Relaxed structures: F-43m BeS(100) on I4/mcm BaTe2(112)

12 cells of BeS(100) on 2 of BaTe2(112), with [011] along [11-1]; the film is strained by −1.2% and −1.5% in the plane and +1.2% along its normal. The learned potential PET-MAD placed the film on the substrate, for up to three pairs of terminations. DFT then relaxed up to 6 Å on each side of the interface, with the rest of the substrate held and the rest of the film rigid, and the same atoms of each slab alone.

The interface (28 Ba, 96 Be, 96 S and 56 Te atoms), relaxed in r2SCAN+rVV10:
276
Lattice="6.7786 0 0 0 20.3824 0 0 0 56" pbc="T T F"
Te 5.68 7.645 7.268
Te 5.68 17.836 7.268
Te 4.517 1.152 8.192
Te 4.516 3.946 8.192
Te 4.517 11.343 8.192
Te 4.516 14.137 8.192
Ba 1.087 5.148 8.337
Ba 1.089 10.141 8.339
Ba 1.087 15.339 8.337
Ba 1.089 20.332 8.339
Te 3.592 7.648 9.094
Te 3.592 17.839 9.094
Te 1.753 2.55 10.644
Te 1.753 12.741 10.644
Ba 4.125 0.016 11.585
Ba 4.123 5.083 11.584
Te 0.747 6.253 11.609
Te 0.749 9.028 11.61
Ba 4.125 10.207 11.585
Ba 4.123 15.274 11.584
Te 0.747 16.444 11.609
Te 0.749 19.22 11.61
Te 6.461 2.548 12.517
Te 6.461 12.739 12.517
Te 4.729 7.643 14.036
Te 4.729 17.835 14.036
Ba 0.291 0 14.957
Te 3.68 1.152 14.957
Te 3.68 3.944 14.957
Ba 0.291 5.096 14.957
Ba 0.291 10.191 14.957
Te 3.68 11.343 14.957
Te 3.68 14.135 14.957
Ba 0.291 15.287 14.957
Te 2.631 7.643 15.877
Te 2.631 17.835 15.877
Te 0.899 2.548 17.396
Te 0.899 12.739 17.396
Ba 3.239 0 18.317
Ba 3.239 5.096 18.317
Te 6.628 6.247 18.317
Te 6.628 9.04 18.317
Ba 3.239 10.191 18.317
Ba 3.239 15.287 18.317
Te 6.628 16.439 18.317
Te 6.628 19.231 18.317
Te 5.579 2.548 19.238
Te 5.579 12.739 19.238
Te 3.847 7.643 20.757
Te 3.847 17.835 20.757
Ba 6.187 0 21.677
Te 2.798 1.152 21.677
Te 2.798 3.944 21.677
Ba 6.187 5.096 21.677
Ba 6.187 10.191 21.677
Te 2.798 11.343 21.677
Te 2.798 14.135 21.677
Ba 6.187 15.287 21.677
Te 1.748 7.643 22.598
Te 1.748 17.835 22.598
Te 0.017 2.548 24.117
Te 0.017 12.739 24.117
Ba 2.428 5.062 24.955
Te 5.867 6.233 25.043
Te 5.872 9.048 25.03
Ba 2.433 10.218 24.953
Ba 2.422 15.339 25.019
Te 5.801 16.428 24.965
Te 5.812 19.235 24.962
Ba 2.436 20.322 25.009
Te 4.721 2.49 26.023
Te 4.713 12.799 26.019
Te 3.266 7.638 27.113
Te 3.394 17.827 27.352
Te 0.778 17.845 28.242
Te 1.88 1.242 28.277
Te 1.49 4.037 28.339
Te 1.423 11.126 28.34
Te 1.909 13.958 28.259
Ba 5.41 0.158 28.703
Ba 4.885 5.021 28.669
Ba 4.802 10.313 28.734
Ba 5.437 15.117 28.664
Te 1.042 7.714 28.754
Be 2.673 7.619 30.547
Be 2.752 14.302 30.534
Be 2.731 0.905 30.563
Be 0.556 4.139 30.619
Be 0.545 11.067 30.628
Be 0.368 17.802 30.592
S 3.281 16.1 31.174
S 3.271 19.488 31.182
S 6.669 2.412 31.259
S 3.325 2.621 31.291
S 3.264 5.882 31.266
S 6.644 5.885 31.275
S 3.261 9.339 31.299
S 6.63 9.322 31.288
S 3.325 12.585 31.288
S 6.665 12.799 31.259
S 6.673 16.051 31.351
S 6.663 19.545 31.361
Be 1.607 2.499 32.539
Be 4.99 2.507 32.545
Be 1.572 5.897 32.54
Be 4.955 5.893 32.535
Be 1.605 12.708 32.535
Be 4.99 12.7 32.544
Be 1.631 16.081 32.527
Be 4.937 16.085 32.518
Be 1.622 19.508 32.534
Be 4.93 19.505 32.526
Be 1.562 9.313 32.554
Be 4.951 9.315 32.555
S 1.607 17.794 33.749
S 4.945 17.794 33.743
S 1.599 0.812 33.771
S 4.977 0.81 33.766
S 1.583 4.205 33.766
S 4.967 4.207 33.768
S 1.572 7.602 33.758
S 4.98 7.6 33.752
S 1.579 11.007 33.771
S 4.967 11.005 33.776
S 1.602 14.396 33.767
S 4.98 14.399 33.764
Be 3.292 0.812 34.994
Be 6.668 0.806 34.988
Be 3.283 4.204 34.994
Be 6.661 4.208 34.991
Be 3.283 7.603 34.984
Be 6.66 7.603 34.993
Be 3.281 11.005 34.996
Be 6.66 11.002 34.995
Be 3.294 14.397 34.992
Be 6.671 14.402 34.986
Be 3.283 17.795 34.992
Be 6.661 17.795 34.965
S 3.28 2.509 36.214
S 6.669 2.509 36.214
S 3.28 5.906 36.214
S 6.669 5.906 36.214
S 3.28 9.303 36.214
S 6.669 9.303 36.214
S 3.28 12.7 36.214
S 6.669 12.7 36.214
S 3.28 16.097 36.214
S 6.669 16.097 36.214
S 3.28 19.494 36.214
S 6.669 19.494 36.214
Be 1.585 2.509 37.445
Be 4.974 2.509 37.445
Be 1.585 5.906 37.445
Be 4.974 5.906 37.445
Be 1.585 9.303 37.445
Be 4.974 9.303 37.445
Be 1.585 12.7 37.445
Be 4.974 12.7 37.445
Be 1.585 16.097 37.445
Be 4.974 16.097 37.445
Be 1.585 19.494 37.445
Be 4.974 19.494 37.445
S 1.585 0.81 38.675
S 4.974 0.81 38.675
S 1.585 4.207 38.675
S 4.974 4.207 38.675
S 1.585 7.604 38.675
S 4.974 7.604 38.675
S 1.585 11.001 38.675
S 4.974 11.001 38.675
S 1.585 14.398 38.675
S 4.974 14.398 38.675
S 1.585 17.795 38.675
S 4.974 17.795 38.675
Be 3.28 0.81 39.906
Be 6.669 0.81 39.906
Be 3.28 4.207 39.906
Be 6.669 4.207 39.906
Be 3.28 7.604 39.906
Be 6.669 7.604 39.906
Be 3.28 11.001 39.906
Be 6.669 11.001 39.906
Be 3.28 14.398 39.906
Be 6.669 14.398 39.906
Be 3.28 17.795 39.906
Be 6.669 17.795 39.906
S 3.28 2.509 41.137
S 6.669 2.509 41.137
S 3.28 5.906 41.137
S 6.669 5.906 41.137
S 3.28 9.303 41.137
S 6.669 9.303 41.137
S 3.28 12.7 41.137
S 6.669 12.7 41.137
S 3.28 16.097 41.137
S 6.669 16.097 41.137
S 3.28 19.494 41.137
S 6.669 19.494 41.137
Be 1.585 2.509 42.367
Be 4.974 2.509 42.367
Be 1.585 5.906 42.367
Be 4.974 5.906 42.367
Be 1.585 9.303 42.367
Be 4.974 9.303 42.367
Be 1.585 12.7 42.367
Be 4.974 12.7 42.367
Be 1.585 16.097 42.367
Be 4.974 16.097 42.367
Be 1.585 19.494 42.367
Be 4.974 19.494 42.367
S 1.585 0.81 43.598
S 4.974 0.81 43.598
S 1.585 4.207 43.598
S 4.974 4.207 43.598
S 1.585 7.604 43.598
S 4.974 7.604 43.598
S 1.585 11.001 43.598
S 4.974 11.001 43.598
S 1.585 14.398 43.598
S 4.974 14.398 43.598
S 1.585 17.795 43.598
S 4.974 17.795 43.598
Be 3.28 0.81 44.819
Be 6.669 0.81 44.809
Be 3.28 4.207 44.809
Be 6.669 4.207 44.819
Be 3.28 7.604 44.819
Be 6.669 7.604 44.809
Be 3.28 11.001 44.809
Be 6.669 11.001 44.819
Be 3.28 14.398 44.819
Be 6.669 14.398 44.809
Be 3.28 17.795 44.809
Be 6.669 17.795 44.819
S 3.279 2.516 46.04
S 6.67 2.502 46.04
S 3.281 5.899 46.04
S 6.669 5.913 46.04
S 3.279 9.31 46.04
S 6.67 9.296 46.04
S 3.281 12.693 46.04
S 6.669 12.707 46.04
S 3.279 16.104 46.04
S 6.67 16.09 46.04
S 3.281 19.487 46.04
S 6.669 19.501 46.04
Be 1.585 2.506 47.276
Be 4.975 2.509 47.274
Be 1.586 5.906 47.274
Be 4.974 5.903 47.276
Be 1.585 9.3 47.276
Be 4.975 9.303 47.274
Be 1.586 12.7 47.274
Be 4.974 12.697 47.276
Be 1.585 16.094 47.276
Be 4.975 16.097 47.274
Be 1.586 19.494 47.274
Be 4.974 19.491 47.276
S 1.735 0.807 48.545
S 4.822 0.809 48.541
S 1.433 4.207 48.541
S 5.125 4.204 48.545
S 1.735 7.601 48.545
S 4.822 7.604 48.541
S 1.433 11.001 48.541
S 5.125 10.998 48.545
S 1.735 14.395 48.545
S 4.822 14.398 48.541
S 1.433 17.795 48.541
S 5.125 17.792 48.545
Be 6.667 0.807 48.748
Be 3.278 4.204 48.748
Be 6.667 7.601 48.748
Be 3.278 10.998 48.748
Be 6.667 14.395 48.748
Be 3.278 17.792 48.748

The strained slab of F-43m BeS(100) alone (96 Be and 96 S atoms), relaxed in r2SCAN+rVV10:
192
Lattice="6.7786 0 0 0 20.3824 0 0 0 30.72" pbc="T T F"
Be 3.286 0.81 6.527
Be 6.675 4.207 6.527
Be 3.286 7.604 6.527
Be 6.675 11.001 6.527
Be 3.286 14.398 6.527
Be 6.675 17.795 6.526
S 6.673 2.359 6.717
S 3.281 2.658 6.715
S 3.284 5.756 6.717
S 6.671 6.055 6.715
S 6.673 9.153 6.717
S 3.282 9.453 6.715
S 3.284 12.55 6.717
S 6.671 12.849 6.715
S 6.673 15.947 6.716
S 3.281 16.246 6.715
S 3.284 19.344 6.717
S 6.671 19.644 6.714
Be 1.589 2.504 7.986
Be 4.977 2.505 7.984
Be 1.588 5.902 7.983
Be 4.979 5.9 7.986
Be 1.59 9.298 7.985
Be 4.977 9.3 7.984
Be 1.588 12.696 7.984
Be 4.979 12.695 7.985
Be 1.589 16.092 7.985
Be 4.977 16.094 7.983
Be 1.588 19.491 7.984
Be 4.979 19.489 7.985
S 1.595 0.806 9.219
S 4.972 0.807 9.218
S 1.583 4.204 9.219
S 4.984 4.203 9.219
S 1.595 7.6 9.219
S 4.972 7.601 9.218
S 1.583 10.998 9.219
S 4.984 10.998 9.219
S 1.595 14.394 9.219
S 4.972 14.396 9.219
S 1.583 17.793 9.218
S 4.984 17.791 9.219
Be 3.283 0.808 10.45
Be 6.673 0.808 10.441
Be 3.284 4.205 10.441
Be 6.673 4.205 10.45
Be 3.284 7.602 10.45
Be 6.673 7.602 10.441
Be 3.284 10.999 10.441
Be 6.673 10.999 10.45
Be 3.283 14.396 10.45
Be 6.673 14.396 10.441
Be 3.284 17.793 10.441
Be 6.673 17.793 10.45
S 3.284 2.507 11.661
S 6.673 2.507 11.661
S 3.284 5.904 11.661
S 6.673 5.904 11.661
S 3.284 9.301 11.661
S 6.673 9.301 11.661
S 3.284 12.698 11.661
S 6.673 12.698 11.661
S 3.284 16.095 11.661
S 6.673 16.095 11.661
S 3.284 19.492 11.661
S 6.673 19.492 11.661
Be 1.589 2.507 12.891
Be 4.978 2.507 12.891
Be 1.589 5.904 12.891
Be 4.978 5.904 12.891
Be 1.589 9.301 12.891
Be 4.978 9.301 12.891
Be 1.589 12.698 12.891
Be 4.978 12.698 12.891
Be 1.589 16.095 12.891
Be 4.978 16.095 12.891
Be 1.589 19.492 12.891
Be 4.978 19.492 12.891
S 1.589 0.808 14.122
S 4.978 0.808 14.122
S 1.589 4.205 14.122
S 4.978 4.205 14.122
S 1.589 7.602 14.122
S 4.978 7.602 14.122
S 1.589 10.999 14.122
S 4.978 10.999 14.122
S 1.589 14.396 14.122
S 4.978 14.396 14.122
S 1.589 17.793 14.122
S 4.978 17.793 14.122
Be 3.284 0.808 15.352
Be 6.673 0.808 15.352
Be 3.284 4.205 15.352
Be 6.673 4.205 15.352
Be 3.284 7.602 15.352
Be 6.673 7.602 15.352
Be 3.284 10.999 15.352
Be 6.673 10.999 15.352
Be 3.284 14.396 15.352
Be 6.673 14.396 15.352
Be 3.284 17.793 15.352
Be 6.673 17.793 15.352
S 3.284 2.507 16.583
S 6.673 2.507 16.583
S 3.284 5.904 16.583
S 6.673 5.904 16.583
S 3.284 9.301 16.583
S 6.673 9.301 16.583
S 3.284 12.698 16.583
S 6.673 12.698 16.583
S 3.284 16.095 16.583
S 6.673 16.095 16.583
S 3.284 19.492 16.583
S 6.673 19.492 16.583
Be 1.589 2.507 17.814
Be 4.978 2.507 17.814
Be 1.589 5.904 17.814
Be 4.978 5.904 17.814
Be 1.589 9.301 17.814
Be 4.978 9.301 17.814
Be 1.589 12.698 17.814
Be 4.978 12.698 17.814
Be 1.589 16.095 17.814
Be 4.978 16.095 17.814
Be 1.589 19.492 17.814
Be 4.978 19.492 17.814
S 1.589 0.808 19.044
S 4.978 0.808 19.044
S 1.589 4.205 19.044
S 4.978 4.205 19.044
S 1.589 7.602 19.044
S 4.978 7.602 19.044
S 1.589 10.999 19.044
S 4.978 10.999 19.044
S 1.589 14.396 19.044
S 4.978 14.396 19.044
S 1.589 17.793 19.044
S 4.978 17.793 19.044
Be 3.284 0.808 20.265
Be 6.673 0.808 20.256
Be 3.284 4.205 20.256
Be 6.673 4.205 20.265
Be 3.284 7.602 20.265
Be 6.673 7.602 20.256
Be 3.284 10.999 20.256
Be 6.673 10.999 20.265
Be 3.284 14.396 20.265
Be 6.673 14.396 20.256
Be 3.284 17.794 20.256
Be 6.673 17.794 20.265
S 3.283 2.514 21.487
S 6.674 2.5 21.487
S 3.285 5.897 21.487
S 6.673 5.911 21.487
S 3.283 9.308 21.487
S 6.674 9.294 21.487
S 3.285 12.691 21.487
S 6.673 12.705 21.487
S 3.283 16.102 21.487
S 6.674 16.088 21.487
S 3.285 19.485 21.487
S 6.673 19.499 21.487
Be 1.589 2.504 22.723
Be 4.979 2.507 22.721
Be 1.59 5.904 22.721
Be 4.978 5.901 22.723
Be 1.589 9.298 22.723
Be 4.979 9.301 22.721
Be 1.59 12.698 22.721
Be 4.978 12.695 22.723
Be 1.589 16.092 22.723
Be 4.979 16.095 22.721
Be 1.59 19.492 22.721
Be 4.978 19.489 22.723
S 1.739 0.805 23.991
S 4.826 0.808 23.987
S 1.437 4.205 23.987
S 5.128 4.202 23.991
S 1.739 7.599 23.991
S 4.826 7.602 23.987
S 1.437 10.999 23.987
S 5.128 10.996 23.991
S 1.739 14.393 23.991
S 4.826 14.396 23.987
S 1.437 17.793 23.987
S 5.128 17.791 23.991
Be 6.671 0.805 24.194
Be 3.282 4.202 24.194
Be 6.671 7.599 24.194
Be 3.282 10.996 24.194
Be 6.671 14.393 24.194
Be 3.282 17.791 24.194

The interface (28 Ba, 96 Be, 96 S and 56 Te atoms), relaxed in r2SCAN+rVV10:
276
Lattice="6.7786 0 0 0 20.3824 0 0 0 57.6" pbc="T T F"
Te 5.68 7.645 6.835
Te 5.68 17.836 6.835
Te 4.517 1.152 7.759
Te 4.516 3.946 7.759
Te 4.517 11.343 7.759
Te 4.516 14.137 7.759
Ba 1.087 5.148 7.904
Ba 1.089 10.141 7.906
Ba 1.087 15.339 7.904
Ba 1.089 20.332 7.906
Te 3.592 7.648 8.661
Te 3.592 17.839 8.661
Te 1.753 2.55 10.211
Te 1.753 12.741 10.211
Ba 4.125 0.016 11.152
Ba 4.123 5.083 11.151
Te 0.747 6.253 11.176
Te 0.749 9.028 11.177
Ba 4.125 10.207 11.152
Ba 4.123 15.274 11.151
Te 0.747 16.444 11.176
Te 0.749 19.22 11.177
Te 6.461 2.548 12.084
Te 6.461 12.739 12.084
Te 4.729 7.643 13.603
Te 4.729 17.835 13.603
Ba 0.291 0 14.524
Te 3.68 1.152 14.524
Te 3.68 3.944 14.524
Ba 0.291 5.096 14.524
Ba 0.291 10.191 14.524
Te 3.68 11.343 14.524
Te 3.68 14.135 14.524
Ba 0.291 15.287 14.524
Te 2.631 7.643 15.444
Te 2.631 17.835 15.444
Te 0.899 2.548 16.963
Te 0.899 12.739 16.963
Ba 3.239 0 17.884
Ba 3.239 5.096 17.884
Te 6.628 6.247 17.884
Te 6.628 9.04 17.884
Ba 3.239 10.191 17.884
Ba 3.239 15.287 17.884
Te 6.628 16.439 17.884
Te 6.628 19.231 17.884
Te 5.579 2.548 18.805
Te 5.579 12.739 18.805
Te 3.847 7.643 20.324
Te 3.847 17.835 20.324
Ba 6.187 0 21.245
Te 2.798 1.152 21.245
Te 2.798 3.944 21.245
Ba 6.187 5.096 21.245
Ba 6.187 10.191 21.245
Te 2.798 11.343 21.245
Te 2.798 14.135 21.245
Ba 6.187 15.287 21.245
Te 1.748 7.643 22.165
Te 1.748 17.835 22.165
Te 0.017 2.548 23.684
Te 0.017 12.739 23.684
Ba 2.404 0.04 24.593
Ba 2.41 5.047 24.587
Te 5.784 9.002 24.595
Ba 2.382 10.167 24.593
Ba 2.381 15.306 24.596
Te 5.782 16.471 24.594
Te 5.798 6.21 24.65
Te 5.79 19.262 24.656
Te 4.702 12.736 25.537
Te 4.768 2.539 25.612
Te 3.068 7.524 26.949
Te 3.057 17.943 26.968
Te 1.821 11.327 27.823
Te 1.834 14.127 27.825
Te 1.96 1.156 27.864
Te 1.944 3.93 27.854
Ba 5.289 10.155 27.97
Ba 5.297 15.305 27.961
Ba 5.372 0.046 28.182
Ba 5.362 5.036 28.17
Te 0.937 7.669 28.698
Te 0.92 17.789 28.709
S 6.404 2.499 30.818
S 3.413 5.874 30.875
S 3.426 19.504 30.872
S 6.338 9.5 30.98
S 3.305 12.684 30.953
S 6.349 15.873 30.98
Be 1.001 2.495 32.237
Be 1.996 5.896 32.222
Be 1.998 19.476 32.21
Be 0.987 9.322 32.306
Be 1.95 12.685 32.336
Be 0.993 16.049 32.309
Be 5.212 2.496 32.361
Be 4.558 5.886 32.418
Be 4.565 19.488 32.416
Be 5.138 9.33 32.475
Be 4.498 12.686 32.454
Be 5.146 16.042 32.472
S 1.485 0.792 33.356
S 1.483 4.196 33.36
S 1.476 7.591 33.362
S 1.481 17.783 33.36
S 4.885 0.811 33.506
S 4.883 4.179 33.505
S 4.867 7.593 33.522
S 1.463 10.992 33.451
S 1.465 14.379 33.452
S 4.87 17.779 33.519
S 4.835 11.005 33.586
S 4.836 14.368 33.584
Be 3.149 0.82 34.68
Be 6.601 0.784 34.689
Be 3.149 4.169 34.681
Be 6.599 4.205 34.69
Be 3.137 7.603 34.695
Be 6.592 7.569 34.698
Be 6.57 11.005 34.737
Be 6.571 14.367 34.737
Be 3.14 17.769 34.694
Be 6.595 17.803 34.696
Be 3.123 10.972 34.752
Be 3.125 14.4 34.751
S 3.159 2.494 35.928
S 6.579 2.495 35.916
S 3.153 5.885 35.909
S 6.57 5.888 35.93
S 3.155 9.276 35.946
S 6.571 9.28 35.927
S 3.155 16.096 35.946
S 6.572 16.093 35.926
S 3.154 19.487 35.909
S 6.571 19.484 35.93
S 3.146 12.686 35.951
S 6.564 12.686 35.958
Be 1.473 2.495 37.161
Be 4.862 2.495 37.161
Be 1.473 5.892 37.161
Be 4.862 5.892 37.161
Be 1.473 9.289 37.161
Be 4.862 9.289 37.161
Be 1.473 12.686 37.161
Be 4.862 12.686 37.161
Be 1.473 16.083 37.161
Be 4.862 16.083 37.161
Be 1.473 19.48 37.161
Be 4.862 19.48 37.161
S 1.473 0.796 38.391
S 4.862 0.796 38.391
S 1.473 4.193 38.391
S 4.862 4.193 38.391
S 1.473 7.59 38.391
S 4.862 7.59 38.391
S 1.473 10.988 38.391
S 4.862 10.988 38.391
S 1.473 14.384 38.391
S 4.862 14.384 38.391
S 1.473 17.782 38.391
S 4.862 17.782 38.391
Be 3.168 0.796 39.622
Be 6.557 0.796 39.622
Be 3.168 4.193 39.622
Be 6.557 4.193 39.622
Be 3.168 7.59 39.622
Be 6.557 7.59 39.622
Be 3.168 10.988 39.622
Be 6.557 10.988 39.622
Be 3.168 14.384 39.622
Be 6.557 14.384 39.622
Be 3.168 17.782 39.622
Be 6.557 17.782 39.622
S 3.168 2.495 40.852
S 6.557 2.495 40.852
S 3.168 5.892 40.852
S 6.557 5.892 40.852
S 3.168 9.289 40.852
S 6.557 9.289 40.852
S 3.168 12.686 40.852
S 6.557 12.686 40.852
S 3.168 16.083 40.852
S 6.557 16.083 40.852
S 3.168 19.48 40.852
S 6.557 19.48 40.852
Be 1.473 2.495 42.083
Be 4.862 2.495 42.083
Be 1.473 5.892 42.083
Be 4.862 5.892 42.083
Be 1.473 9.289 42.083
Be 4.862 9.289 42.083
Be 1.473 12.686 42.083
Be 4.862 12.686 42.083
Be 1.473 16.083 42.083
Be 4.862 16.083 42.083
Be 1.473 19.48 42.083
Be 4.862 19.48 42.083
S 1.473 0.796 43.314
S 4.862 0.796 43.314
S 1.473 4.193 43.314
S 4.862 4.193 43.314
S 1.473 7.59 43.314
S 4.862 7.59 43.314
S 1.473 10.988 43.314
S 4.862 10.988 43.314
S 1.473 14.384 43.314
S 4.862 14.384 43.314
S 1.473 17.782 43.314
S 4.862 17.782 43.314
Be 3.168 0.796 44.544
Be 6.557 0.796 44.544
Be 3.168 4.193 44.544
Be 6.557 4.193 44.544
Be 3.168 7.59 44.544
Be 6.557 7.59 44.544
Be 3.168 10.988 44.544
Be 6.557 10.988 44.544
Be 3.168 14.384 44.544
Be 6.557 14.384 44.544
Be 3.168 17.782 44.544
Be 6.557 17.782 44.544
S 3.167 2.495 45.776
S 6.556 2.495 45.755
S 3.167 5.892 45.755
S 6.556 5.892 45.776
S 3.167 9.289 45.776
S 6.556 9.289 45.755
S 3.167 12.686 45.755
S 6.556 12.686 45.776
S 3.167 16.083 45.776
S 6.556 16.083 45.755
S 3.167 19.48 45.755
S 6.556 19.48 45.776
Be 1.449 2.496 46.986
Be 4.884 2.496 46.986
Be 1.494 5.893 46.986
Be 4.838 5.893 46.986
Be 1.449 9.29 46.986
Be 4.884 9.29 46.986
Be 1.494 12.687 46.986
Be 4.838 12.687 46.986
Be 1.449 16.084 46.986
Be 4.884 16.084 46.986
Be 1.494 19.481 46.986
Be 4.838 19.481 46.986
S 1.474 0.797 48.223
S 4.864 0.798 48.224
S 1.474 4.195 48.224
S 4.863 4.194 48.223
S 1.474 7.591 48.223
S 4.864 7.592 48.224
S 1.474 10.989 48.224
S 4.863 10.988 48.223
S 1.474 14.386 48.223
S 4.864 14.386 48.224
S 1.474 17.783 48.224
S 4.863 17.783 48.223
Be 6.558 0.377 49.338
Be 3.168 1.213 49.338
Be 3.169 3.774 49.338
Be 6.557 4.61 49.338
Be 6.558 7.171 49.338
Be 3.168 8.007 49.338
Be 3.169 10.568 49.338
Be 6.557 11.404 49.338
Be 6.558 13.966 49.338
Be 3.168 14.801 49.338
Be 3.169 17.363 49.338
Be 6.557 18.198 49.338
S 3.165 2.494 50.769
S 6.555 5.891 50.769
S 3.165 9.288 50.769
S 6.555 12.685 50.769
S 3.165 16.082 50.769
S 6.555 19.479 50.769

The strained slab of F-43m BeS(100) alone (96 Be and 96 S atoms), relaxed in r2SCAN+rVV10:
192
Lattice="6.7786 0 0 0 20.3824 0 0 0 33.6" pbc="T T F"
S 6.545 2.495 6.867
S 3.155 5.891 6.866
S 6.544 9.288 6.866
S 3.155 12.685 6.867
S 6.545 16.083 6.867
S 3.155 19.48 6.866
Be 1.054 2.494 8.285
Be 5.256 2.494 8.285
Be 1.866 5.891 8.284
Be 4.443 5.89 8.284
Be 1.054 9.287 8.285
Be 5.256 9.287 8.285
Be 1.867 12.684 8.286
Be 4.444 12.684 8.286
Be 1.054 16.082 8.286
Be 5.256 16.082 8.286
Be 1.867 19.479 8.285
Be 4.444 19.479 8.285
S 1.461 0.795 9.422
S 4.85 0.795 9.422
S 1.461 4.193 9.421
S 4.85 4.193 9.421
S 1.461 7.589 9.422
S 4.85 7.589 9.421
S 1.461 10.986 9.422
S 4.85 10.986 9.422
S 1.461 14.383 9.422
S 4.85 14.383 9.422
S 1.461 17.781 9.422
S 4.85 17.781 9.422
Be 3.156 0.817 10.664
Be 6.545 0.774 10.664
Be 3.155 4.17 10.664
Be 6.545 4.214 10.664
Be 3.156 7.611 10.664
Be 6.545 7.568 10.664
Be 3.156 10.965 10.664
Be 6.545 11.008 10.664
Be 3.156 14.405 10.664
Be 6.545 14.362 10.664
Be 3.156 17.759 10.664
Be 6.545 17.802 10.664
S 3.156 2.494 11.893
S 6.545 2.494 11.878
S 3.156 5.891 11.878
S 6.545 5.891 11.893
S 3.156 9.287 11.893
S 6.545 9.288 11.878
S 3.156 12.685 11.878
S 6.545 12.685 11.894
S 3.156 16.082 11.893
S 6.545 16.082 11.878
S 3.156 19.48 11.878
S 6.545 19.479 11.893
Be 1.461 2.494 13.11
Be 4.851 2.494 13.11
Be 1.461 5.891 13.11
Be 4.851 5.891 13.11
Be 1.461 9.288 13.11
Be 4.851 9.288 13.11
Be 1.461 12.685 13.11
Be 4.851 12.685 13.11
Be 1.461 16.082 13.11
Be 4.851 16.082 13.11
Be 1.461 19.479 13.11
Be 4.851 19.479 13.11
S 1.461 0.795 14.341
S 4.851 0.795 14.341
S 1.461 4.192 14.341
S 4.851 4.192 14.341
S 1.461 7.589 14.341
S 4.851 7.589 14.341
S 1.461 10.986 14.341
S 4.851 10.986 14.341
S 1.461 14.383 14.341
S 4.851 14.383 14.341
S 1.461 17.781 14.341
S 4.851 17.781 14.341
Be 3.156 0.795 15.571
Be 6.545 0.795 15.571
Be 3.156 4.192 15.571
Be 6.545 4.192 15.571
Be 3.156 7.589 15.571
Be 6.545 7.589 15.571
Be 3.156 10.986 15.571
Be 6.545 10.986 15.571
Be 3.156 14.383 15.571
Be 6.545 14.383 15.571
Be 3.156 17.781 15.571
Be 6.545 17.781 15.571
S 3.156 2.494 16.802
S 6.545 2.494 16.802
S 3.156 5.891 16.802
S 6.545 5.891 16.802
S 3.156 9.288 16.802
S 6.545 9.288 16.802
S 3.156 12.685 16.802
S 6.545 12.685 16.802
S 3.156 16.082 16.802
S 6.545 16.082 16.802
S 3.156 19.479 16.802
S 6.545 19.479 16.802
Be 1.461 2.494 18.032
Be 4.851 2.494 18.032
Be 1.461 5.891 18.032
Be 4.851 5.891 18.032
Be 1.461 9.288 18.032
Be 4.851 9.288 18.032
Be 1.461 12.685 18.032
Be 4.851 12.685 18.032
Be 1.461 16.082 18.032
Be 4.851 16.082 18.032
Be 1.461 19.479 18.032
Be 4.851 19.479 18.032
S 1.461 0.795 19.263
S 4.851 0.795 19.263
S 1.461 4.192 19.263
S 4.851 4.192 19.263
S 1.461 7.589 19.263
S 4.851 7.589 19.263
S 1.461 10.986 19.263
S 4.851 10.986 19.263
S 1.461 14.383 19.263
S 4.851 14.383 19.263
S 1.461 17.781 19.263
S 4.851 17.781 19.263
Be 3.156 0.795 20.493
Be 6.545 0.795 20.493
Be 3.156 4.192 20.493
Be 6.545 4.192 20.493
Be 3.156 7.589 20.493
Be 6.545 7.589 20.493
Be 3.156 10.986 20.493
Be 6.545 10.986 20.493
Be 3.156 14.383 20.493
Be 6.545 14.383 20.493
Be 3.156 17.781 20.493
Be 6.545 17.781 20.493
S 3.155 2.494 21.725
S 6.545 2.494 21.704
S 3.155 5.891 21.704
S 6.544 5.891 21.725
S 3.155 9.288 21.725
S 6.545 9.288 21.704
S 3.155 12.685 21.704
S 6.544 12.685 21.725
S 3.155 16.082 21.725
S 6.545 16.082 21.704
S 3.155 19.48 21.704
S 6.544 19.479 21.725
Be 1.437 2.495 22.935
Be 4.872 2.495 22.935
Be 1.483 5.892 22.935
Be 4.827 5.892 22.935
Be 1.437 9.289 22.935
Be 4.872 9.289 22.935
Be 1.483 12.686 22.935
Be 4.827 12.686 22.935
Be 1.437 16.083 22.935
Be 4.872 16.083 22.935
Be 1.483 19.48 22.935
Be 4.827 19.48 22.935
S 1.462 0.796 24.172
S 4.852 0.797 24.174
S 1.463 4.194 24.174
S 4.851 4.193 24.172
S 1.462 7.59 24.172
S 4.852 7.591 24.174
S 1.463 10.988 24.174
S 4.851 10.987 24.172
S 1.462 14.384 24.172
S 4.852 14.385 24.174
S 1.463 17.782 24.174
S 4.851 17.782 24.172
Be 6.546 0.376 25.287
Be 3.156 1.212 25.287
Be 3.157 3.773 25.287
Be 6.546 4.609 25.287
Be 6.546 7.17 25.287
Be 3.156 8.006 25.287
Be 3.157 10.567 25.287
Be 6.546 11.403 25.287
Be 6.546 13.964 25.287
Be 3.156 14.8 25.287
Be 3.157 17.361 25.287
Be 6.546 18.197 25.287
S 3.154 2.493 26.718
S 6.543 5.89 26.718
S 3.154 9.287 26.718
S 6.543 12.684 26.718
S 3.154 16.081 26.718
S 6.543 19.478 26.718
